Relaxed structures from a DFT study of Be on Si's site in GeSi3 (P-4m2)

They can include metastable forms and reference structures, such as a clean host or a free molecule. Learned potentials proposed many of the starting structures, and made any amorphous part.

A periodic cell (BeGe12Si35, charge -2), relaxed in DD-RSH-CAM:
48
Lattice="-3.8855 -7.7711 -5.4926 3.8855 -7.7711 5.4926 -7.7711 3.8855 5.4926" pbc="T T T"
Si -5.71 -5.829 -2.84
Si -2.064 -5.822 -2.837
Si -1.952 -9.709 -2.739
Si -1.885 -11.642 -1.382
Si -5.832 -7.733 -1.442
Si -1.929 -7.726 -1.446
Si -5.844 -3.927 -1.438
Si -1.927 -3.924 -1.442
Ge -3.863 -11.672 0.003
Ge -7.756 -7.772 -0.001
Ge -3.881 -7.777 -0.023
Ge -0.011 -7.778 0.005
Ge -7.775 -3.866 -0.007
Ge -3.883 -3.878 -0.032
Ge -0.008 -3.875 0.006
Ge 0.001 -15.406 0.103
Ge 0.003 -11.793 0.108
Be 0 -13.602 1.396
Si -0.002 -9.75 1.362
Si -3.89 -9.715 1.399
Si -7.777 -5.817 1.398
Si -3.883 -5.825 1.38
Si 0.016 -5.828 1.401
Si -7.808 -1.944 1.437
Si -3.874 -1.946 1.392
Si 0.012 -1.906 1.364
Si -1.934 -9.726 2.742
Si 1.922 -9.719 2.747
Si -5.821 -5.833 2.744
Si -1.941 -5.832 2.743
Si -5.826 -1.938 2.734
Si -1.923 -1.934 2.74
Si -5.827 -9.714 2.769
Si 1.944 -5.83 2.778
Si -5.874 -11.668 4.112
Si -5.875 -7.761 4.11
Si -1.94 -7.781 4.087
Si 2 -7.792 4.104
Si -5.829 -3.882 4.083
Si -1.93 -3.882 4.083
Si -5.827 0.001 4.086
Ge -3.896 -7.787 5.491
Ge 0.022 -7.763 5.485
Ge -3.88 -3.887 5.499
Si -3.894 -5.842 6.898
Si 0.033 -5.837 6.925
Si -3.888 -1.941 6.906
Si -1.936 -5.822 8.233
